Relaxed crystal structures

Cu7Ag2 (I4/mmm), relaxed in r2SCAN:
{"group": "I4/mmm", "cell": {"a": 2.766, "c": 30.073}, "sites": [["Cu", "2a", 0, 0, 0], ["Cu", "4e", 0, 0, 0.1005], ["Cu", "4e", 0, 0, 0.3491], ["Cu", "4e", 0, 0, 0.4497], ["Ag", "4e", 0, 0, 0.2134]]}

Cu7Ag2 (I4/mmm), relaxed in LDA:
{"group": "I4/mmm", "cell": {"a": 2.68, "c": 30.264}, "sites": [["Cu", "2a", 0, 0, 0], ["Cu", "4e", 0, 0, 0.1017], ["Cu", "4e", 0, 0, 0.3473], ["Cu", "4e", 0, 0, 0.4491], ["Ag", "4e", 0, 0, 0.2143]]}

Cu9Ag (Pmmm), relaxed in r2SCAN:
{"group": "Pmmm", "cell": {"a": 2.611, "b": 3.498, "c": 13.209}, "sites": [["Cu", "1a", 0, 0, 0], ["Cu", "2q", 0, 0, 0.1916], ["Cu", "2q", 0, 0, 0.3819], ["Cu", "2t", 0.5, 0.5, 0.0959], ["Cu", "2t", 0.5, 0.5, 0.2883], ["Ag", "1h", 0.5, 0.5, 0.5]]}

Cu9Ag (C2/m), relaxed in r2SCAN:
{"group": "C2/m", "cell": {"a": 8.508, "b": 2.6, "c": 11.115, "beta": 101.11}, "sites": [["Ag", "2a", 0, 0, 0], ["Cu", "4i", 0.2968, 0, 0.1124], ["Cu", "4i", 0.5993, 0, 0.2136], ["Cu", "4i", 0.8979, 0, 0.3066], ["Cu", "4i", 0.1994, 0, 0.4044], ["Cu", "2d", 0, 0.5, 0.5]]}
